Relaxed point defects in BeCdS2 (Pna21)

Each is one defect in a periodic cell, named by the atoms that it adds and removes. Nearby atoms may have rearranged, and its site needn't be the most stable one. Unless it was free, the lattice is the bulk crystal's, which may come from another functional.

P in place of one S atom (Be16Cd16PS31, charge +1), relaxed in r2SCAN+rVV10:
64
Lattice="-6.4131 -7.6336 6.1766 6.4131 -7.6336 6.1766 -6.4131 7.6336 6.1766" pbc="T T T"
S -1.777 -0.396 2.294
S 0.784 -2.718 2.521
Be -0.082 -1.056 3.288
S -3.542 -3.087 5.216
S -0.241 -0.775 5.3
S -3.935 -6.453 5.624
S 2.482 -6.42 5.605
S -3.927 1.181 5.603
S -0.741 -5.004 5.673
Be -5.993 -6.661 6.054
Cd -2.621 -0.901 6.138
Be 0.458 -6.674 6.201
Be -2.784 -4.8 6.225
Be 3.673 -4.741 6.152
Cd 0.632 -2.957 6.237
Cd -5.884 -2.874 6.235
Be -5.973 0.974 6.188
Be -2.749 2.858 6.167
Cd -5.837 4.768 6.164
P -6.364 -6.876 8.173
S 3.553 -4.427 8.243
S 0.372 -6.918 8.312
S -3 -4.64 8.331
S -6.103 0.757 8.292
S -2.901 3.056 8.262
S 0.695 -10.243 8.671
S -2.496 -8.805 8.7
S 0.688 -2.682 8.726
S -5.697 -2.584 8.729
S -2.493 -1.213 8.653
S -8.912 -1.14 8.715
Be -0.451 -0.986 9.209
Be -3.608 -10.524 9.257
Be -0.468 -8.563 9.31
Cd -3.946 -6.81 9.322
Cd 2.644 -6.504 9.283
Cd -0.645 -4.792 9.273
Cd -6.959 -4.703 9.278
Be -3.67 -2.866 9.271
Be -6.874 -0.92 9.283
Cd -3.78 0.905 9.261
Be 2.432 -10.907 9.429
Cd -6.963 2.866 9.354
S -0.271 -0.736 11.28
S -3.505 -10.698 11.354
S -0.32 -8.355 11.393
S -9.93 -3.086 11.367
S -3.518 -3.055 11.395
S -6.737 -0.71 11.388
S -0.72 -12.6 11.717
S -3.919 -6.43 11.815
S -7.131 -5.008 11.795
S -0.719 -4.979 11.806
Cd -2.597 -0.883 12.207
Be -2.75 -4.755 12.346
Cd -5.862 -2.883 12.31
Cd -2.638 -8.557 12.378
Be -5.938 -6.654 12.391
Cd -9.056 -0.937 12.359
S -6.076 -6.903 14.466
S -2.846 -4.48 14.477
Be -3.672 -10.449 15.445
Cd -7.026 -4.762 15.394
Cd -3.763 -6.685 15.459

P in place of one S atom (Be16Cd16PS31, charge +3), relaxed in r2SCAN+rVV10:
64
Lattice="-6.4131 -7.6336 6.1766 6.4131 -7.6336 6.1766 -6.4131 7.6336 6.1766" pbc="T T T"
S 0.765 -2.642 2.503
S -2.457 -1.195 2.494
Be -0.419 -0.981 3.063
S -3.492 -3.12 5.129
S -0.302 -0.734 5.182
S -3.906 -6.447 5.586
S -3.906 1.187 5.576
S 2.515 -6.451 5.663
S -0.689 -4.975 5.658
Cd -5.83 -2.829 6.027
Cd -2.635 -0.943 6.024
Be -5.957 0.961 5.973
Be -2.745 -4.785 6.142
Be -5.919 -6.648 6.167
Be 0.477 -6.637 6.209
Be 3.698 -4.759 6.181
Cd 0.624 -2.85 6.179
Be -2.743 2.852 6.162
Cd -5.801 4.741 6.178
S -6.097 0.499 8.108
S -6.002 -6.956 8.259
S 0.315 -6.897 8.265
S -2.929 -4.605 8.276
S 3.528 -4.549 8.278
P -5.458 -1.561 8.255
S -2.84 3.111 8.259
S 0.737 -10.281 8.646
S -3.345 -1.228 8.57
S -2.483 -8.838 8.673
S 0.72 -2.688 8.706
S -8.933 -1.217 8.701
Be 2.756 -10.501 9.211
Be -0.459 -8.61 9.176
Cd 2.61 -6.741 9.231
Be -3.617 -10.489 9.272
Cd -3.732 -6.773 9.349
Cd -0.571 -4.811 9.301
Cd -7.189 -5.13 9.378
Be 0.077 -0.92 9.412
Cd -3.912 1.239 9.391
Cd -7.134 3.167 9.421
Be -3.236 -3.06 9.46
Be -7.089 -0.831 9.508
S -0.359 -8.321 11.23
S -3.499 -10.736 11.366
S -9.909 -3.098 11.372
S -3.495 -3.126 11.422
S -0.297 -0.725 11.379
S -6.761 -0.683 11.468
S -0.676 -12.603 11.835
S -3.909 -6.488 11.831
S -7.093 -4.997 11.824
S -0.701 -4.979 11.811
Cd -2.6 -8.596 12.34
Cd -5.863 -2.864 12.326
Cd -2.629 -0.934 12.349
Be -5.933 -6.701 12.355
Be -2.728 -4.841 12.37
Cd -9.116 -0.933 12.382
S -2.883 -4.598 14.447
S -6.19 -6.919 14.459
Cd -3.805 -6.705 15.432
Be -3.647 -10.535 15.477
Cd -6.96 -4.722 15.499

P in place of one S atom (Be16Cd16PS31, charge +2, atomic moments summing to 0.6 μB), relaxed in r2SCAN+rVV10:
64
Lattice="-6.4131 -7.6336 6.1766 6.4131 -7.6336 6.1766 -6.4131 7.6336 6.1766" pbc="T T T"
S -1.753 -0.368 2.277
S 0.778 -2.681 2.516
Be -0.165 -1.119 3.377
S -3.532 -3.09 5.203
S -0.253 -0.793 5.349
S -3.938 -6.459 5.643
S 2.479 -6.417 5.605
S -3.919 1.168 5.615
S -0.741 -5.011 5.657
Be -6 -6.632 5.992
Be 3.674 -4.749 6.135
Cd -5.825 4.744 6.148
Be 0.451 -6.68 6.183
Be -2.778 -4.798 6.212
Cd -5.868 -2.853 6.201
Cd -2.638 -0.919 6.174
Be -5.974 0.968 6.187
Be -2.748 2.848 6.171
Cd 0.636 -2.984 6.253
P -6.371 -6.943 8.124
S 3.593 -4.455 8.241
S 0.347 -6.924 8.293
S -2.985 -4.621 8.318
S -6.087 0.743 8.289
S -2.9 3.071 8.26
S 0.68 -10.249 8.677
S -2.516 -8.793 8.7
S 0.714 -2.698 8.735
S -5.671 -2.589 8.701
S -8.9 -1.152 8.716
S -2.476 -1.207 8.678
Be -0.431 -0.996 9.215
Be -3.615 -10.516 9.269
Be -0.481 -8.563 9.308
Cd -3.872 -6.762 9.345
Cd 2.558 -6.456 9.311
Cd -0.644 -4.79 9.279
Be -3.651 -2.863 9.276
Be -6.873 -0.928 9.283
Cd -3.767 0.916 9.256
Cd -6.96 2.857 9.339
Be 2.424 -10.912 9.423
Cd -6.987 -4.602 9.36
S -0.273 -0.747 11.296
S -3.506 -10.702 11.359
S -0.324 -8.348 11.385
S -9.912 -3.098 11.366
S -3.521 -3.074 11.394
S -6.728 -0.725 11.379
S -0.722 -12.581 11.717
S -3.915 -6.441 11.828
S -7.117 -5.035 11.809
S -0.72 -4.988 11.808
Cd -2.621 -0.884 12.146
Cd -5.854 -2.885 12.328
Cd -2.63 -8.568 12.384
Be -5.918 -6.674 12.417
Be -2.748 -4.764 12.357
Cd -9.043 -0.947 12.356
S -6.061 -6.911 14.484
S -2.848 -4.487 14.479
Be -3.651 -10.454 15.449
Cd -7.025 -4.772 15.386
Cd -3.748 -6.695 15.467

P in place of one S atom (Be40Cd40PS79, charge -1), relaxed in r2SCAN+rVV10:
160
Lattice="0 15.2672 0 6.4131 7.6336 -12.3531 -12.8263 7.6336 -6.1766" pbc="T T T"
P -6.137 15.957 -16.463
S -2.873 18.36 -16.422
S -6.098 23.628 -16.422
S -2.879 25.983 -16.419
S -2.478 14.087 -15.981
S -5.707 20.265 -15.983
S -2.489 21.731 -15.998
S -5.702 27.863 -15.981
Cd -3.912 16.195 -15.465
Cd -6.924 18.048 -15.462
Be -3.654 12.414 -15.439
Be -6.875 14.306 -15.43
Be -0.452 14.304 -15.438
Cd -0.585 18.144 -15.429
Be -3.663 20.042 -15.449
Be -6.861 21.937 -15.437
Be -0.449 21.947 -15.438
Cd -3.781 23.837 -15.434
Cd -6.984 25.773 -15.427
Cd -0.565 25.793 -15.431
S -3.519 12.18 -13.325
S 2.886 12.191 -13.337
S -6.736 14.533 -13.308
S -0.308 14.536 -13.329
S -3.516 19.82 -13.334
S 2.906 19.836 -13.326
S -6.727 22.176 -13.329
S -0.312 22.175 -13.329
S -0.706 10.27 -12.913
S -3.912 16.46 -12.906
S 2.502 16.45 -12.914
S -7.133 17.915 -12.898
S -0.703 17.91 -12.91
S -3.918 24.085 -12.914
S 2.506 24.082 -12.91
S -7.128 25.537 -12.908
Cd -2.642 14.352 -12.37
Be 0.459 16.229 -12.351
Be 3.665 18.133 -12.35
Cd -5.843 20.009 -12.361
Be -2.747 10.493 -12.347
Be 3.669 10.505 -12.347
Cd -5.844 12.388 -12.345
Cd 0.574 12.385 -12.338
Cd -9.049 14.339 -12.345
Cd 3.79 14.335 -12.343
Be -5.958 16.238 -12.349
Be -9.162 18.127 -12.345
Be -2.75 18.126 -12.35
Cd 0.588 20.021 -12.349
Cd -9.045 21.964 -12.348
Cd -2.635 21.969 -12.348
Cd 3.832 21.99 -12.309
Be -5.959 23.864 -12.345
Be 0.468 23.862 -12.344
Be -9.167 25.76 -12.35
S 3.524 10.751 -10.25
S 0.345 8.364 -10.237
S -9.301 10.727 -10.248
S -2.879 10.72 -10.238
S -6.104 15.998 -10.234
S 0.316 15.999 -10.244
S 3.517 18.344 -10.241
S -9.31 18.355 -10.234
S -2.895 18.363 -10.24
S -6.096 23.634 -10.237
S 3.889 6.413 -9.807
S -5.702 12.628 -9.822
S 0.705 12.64 -9.825
S -8.911 14.089 -9.824
S -2.5 14.087 -9.84
S 3.92 14.094 -9.827
S -5.7 20.273 -9.833
S 0.694 20.257 -9.828
S -8.907 21.718 -9.836
S -2.493 21.73 -9.829
Cd -3.777 8.572 -9.255
Cd 2.7 8.582 -9.272
Cd -6.988 10.52 -9.252
Cd -0.552 10.511 -9.262
Be -10.077 12.413 -9.258
Be -3.662 12.412 -9.263
Be 2.75 12.415 -9.268
Be -6.871 14.307 -9.256
Be -0.465 14.311 -9.267
Cd -10.189 16.2 -9.251
Cd -3.781 16.2 -9.274
Cd 2.636 16.197 -9.255
Cd -0.581 18.147 -9.258
Cd -6.983 18.161 -9.266
Be -10.078 20.048 -9.253
Be 2.728 20.028 -9.258
Be -3.664 20.055 -9.261
Be -6.872 21.943 -9.256
Be -0.45 21.949 -9.264
Cd -10.186 23.835 -9.268
S -6.751 6.908 -7.15
S -0.318 6.907 -7.156
S -9.946 12.19 -7.154
S -3.527 12.183 -7.156
S 2.886 12.183 -7.159
S -0.326 14.539 -7.162
S -3.532 19.824 -7.154
S 2.881 19.812 -7.152
S -6.737 14.538 -7.147
S -9.942 19.833 -7.146
S -10.321 8.835 -6.779
S -3.924 16.454 -6.754
S -3.919 8.816 -6.738
S 2.495 8.818 -6.746
S -7.118 10.276 -6.738
S -0.714 10.271 -6.744
S 2.494 16.445 -6.741
S -10.332 16.454 -6.738
S -7.127 17.911 -6.745
S -0.717 17.907 -6.744
Cd 0.568 4.752 -6.17
Cd -2.635 6.705 -6.164
Be -12.373 8.599 -6.184
Be -5.961 8.592 -6.171
Be 0.461 8.598 -6.176
Be -9.165 10.498 -6.17
Be -2.751 10.495 -6.173
Cd -5.845 12.388 -6.156
Cd 0.571 12.385 -6.18
Cd -9.06 14.334 -6.159
Cd -2.646 14.343 -6.179
Be -12.373 16.23 -6.174
Be -5.961 16.233 -6.174
Be 0.452 16.228 -6.182
Be -9.168 18.137 -6.175
Be -2.759 18.129 -6.181
Cd -5.857 20.028 -6.168
Cd -9.079 6.732 -6.126
Cd -12.265 12.358 -6.132
Cd -12.26 20.057 -6.141
S -6.084 8.363 -4.064
S 0.317 8.373 -4.065
S -2.883 10.721 -4.064
S -6.085 16.005 -4.065
S 0.32 15.999 -4.085
S -2.894 18.352 -4.078
S -5.689 4.997 -3.653
S 0.715 5.004 -3.661
S -2.487 6.456 -3.65
S 0.714 12.627 -3.669
S -2.499 14.087 -3.67
S -5.698 12.629 -3.642
Cd -0.571 2.89 -3.097
Be -3.655 4.776 -3.088
Be -0.448 6.678 -3.081
Cd -3.772 8.569 -3.074
Cd -0.566 10.526 -3.065
Be -3.658 12.414 -3.081
Be -0.458 14.303 -3.113
Cd -3.766 16.201 -3.066
S -0.305 6.896 -0.975
S -0.31 14.536 -1.033
S -0.723 2.649 -0.608
S -0.705 10.284 -0.555

P in place of one S atom (Be40Cd40PS79, atomic moments summing to 0.5 μB), relaxed in r2SCAN+rVV10:
160
Lattice="0 15.2672 0 6.4131 7.6336 -12.3531 -12.8263 7.6336 -6.1766" pbc="T T T"
P -6.144 15.939 -16.492
S -2.874 18.378 -16.428
S -6.087 23.635 -16.427
S -2.876 26.004 -16.424
S -2.551 14.138 -15.992
S -5.676 20.297 -16.016
S -2.482 21.741 -16.005
S -5.705 27.859 -16.002
Be -3.668 12.416 -15.437
Be -6.866 14.254 -15.41
Be -0.486 14.325 -15.442
Cd -3.829 16.289 -15.382
Cd -6.842 18.137 -15.424
Cd -0.562 18.156 -15.427
Be -3.645 20.068 -15.443
Be -0.446 21.949 -15.441
Be -6.86 21.952 -15.441
Cd -3.771 23.853 -15.436
Cd -6.999 25.762 -15.425
Cd -0.562 25.781 -15.432
S -3.525 12.178 -13.331
S 2.882 12.183 -13.333
S -6.732 14.514 -13.308
S -0.324 14.54 -13.336
S -3.524 19.819 -13.334
S 2.889 19.817 -13.34
S -6.728 22.167 -13.334
S -0.314 22.171 -13.334
S -0.711 10.265 -12.918
S -3.917 16.446 -12.875
S 2.491 16.448 -12.924
S -7.118 17.897 -12.907
S -0.714 17.907 -12.914
S -3.919 24.08 -12.919
S 2.503 24.079 -12.916
S -7.128 25.53 -12.911
Be -2.75 10.488 -12.352
Be 3.672 10.491 -12.359
Cd 0.561 12.383 -12.352
Cd 3.778 14.338 -12.351
Be 0.453 16.227 -12.353
Be -9.159 18.12 -12.354
Be 3.659 18.125 -12.359
Be 0.463 23.859 -12.352
Be -9.168 25.754 -12.351
Cd -5.842 12.368 -12.33
Cd -9.054 14.33 -12.34
Cd -2.635 14.324 -12.341
Be -5.965 16.215 -12.335
Be -2.75 18.134 -12.341
Cd -5.845 20.014 -12.342
Cd 0.575 20.018 -12.349
Cd -9.048 21.968 -12.348
Cd -2.634 21.972 -12.347
Cd 3.793 21.964 -12.344
Be -5.958 23.855 -12.349
S 3.516 18.344 -10.25
S 0.334 8.364 -10.245
S -9.305 10.716 -10.245
S -2.884 10.713 -10.245
S 3.614 10.701 -10.24
S -6.095 15.992 -10.231
S 0.319 15.991 -10.248
S -9.295 18.349 -10.246
S -2.886 18.357 -10.237
S -6.094 23.63 -10.242
S 3.911 6.44 -9.827
S -5.698 12.625 -9.818
S 0.741 12.61 -9.836
S -8.908 14.085 -9.825
S -2.484 14.075 -9.828
S 3.932 14.084 -9.835
S -5.698 20.266 -9.828
S 0.707 20.259 -9.832
S -8.907 21.717 -9.834
S -2.491 21.725 -9.832
Cd -3.776 8.565 -9.254
Cd 2.656 8.572 -9.259
Cd -6.986 10.516 -9.258
Cd -0.565 10.512 -9.26
Be -10.077 12.409 -9.266
Be -3.658 12.402 -9.262
Be 2.791 12.39 -9.27
Be -6.869 14.303 -9.256
Be -0.438 14.293 -9.271
Cd -10.19 16.199 -9.258
Cd -3.768 16.192 -9.265
Cd 2.638 16.188 -9.263
Cd -0.567 18.145 -9.258
Cd -6.976 18.153 -9.257
Be -10.074 20.04 -9.27
Be -3.659 20.05 -9.262
Be 2.742 20.032 -9.264
Be -6.869 21.941 -9.262
Be -0.451 21.943 -9.266
Cd -10.195 23.826 -9.267
S -0.32 6.904 -7.16
S -9.94 12.186 -7.16
S -3.527 12.177 -7.158
S 2.902 12.176 -7.163
S -6.733 14.535 -7.152
S -0.314 14.528 -7.167
S -9.945 19.819 -7.16
S -3.527 19.822 -7.158
S 2.887 19.811 -7.158
S -6.74 22.169 -7.154
S -10.336 8.814 -6.751
S -3.92 16.448 -6.752
S -3.925 8.814 -6.741
S 2.496 8.811 -6.743
S -7.13 10.272 -6.744
S -0.715 10.266 -6.747
S 2.495 16.444 -6.749
S -10.331 16.452 -6.743
S -7.126 17.904 -6.743
S -0.716 17.902 -6.745
Be -12.403 8.593 -6.252
Cd 0.569 4.75 -6.181
Cd -2.638 6.706 -6.169
Be -5.966 8.594 -6.176
Be 0.456 8.593 -6.178
Be -9.171 10.494 -6.182
Be -2.753 10.489 -6.177
Cd -12.26 12.377 -6.174
Cd -5.845 12.382 -6.169
Cd 0.578 12.373 -6.189
Cd -9.054 14.337 -6.168
Cd -2.639 14.335 -6.19
Be -12.372 16.23 -6.182
Be -5.957 16.227 -6.177
Be 0.456 16.222 -6.189
Be -9.166 18.131 -6.178
Be -2.759 18.126 -6.183
Cd -12.268 20.029 -6.173
Cd -5.846 20.015 -6.17
Cd -9.06 21.97 -6.165
S -6.102 8.37 -4.069
S 0.317 8.367 -4.071
S -2.889 10.716 -4.072
S -6.081 16.001 -4.07
S 0.315 15.993 -4.088
S -2.91 18.358 -4.079
S -5.723 5.01 -3.654
S 0.713 5.002 -3.666
S -2.498 6.453 -3.656
S -5.701 12.632 -3.655
S 0.716 12.619 -3.678
S -2.501 14.08 -3.68
Cd -0.578 2.89 -3.129
Be -3.675 4.783 -3.088
Be -0.456 6.676 -3.092
Cd -3.779 8.565 -3.084
Cd -0.571 10.52 -3.082
Be -3.662 12.408 -3.095
Be -0.461 14.291 -3.128
Cd -3.761 16.195 -3.077
S -0.317 6.903 -0.986
S -0.329 14.521 -1.041
S -0.721 2.65 -0.619
S -0.714 10.273 -0.569
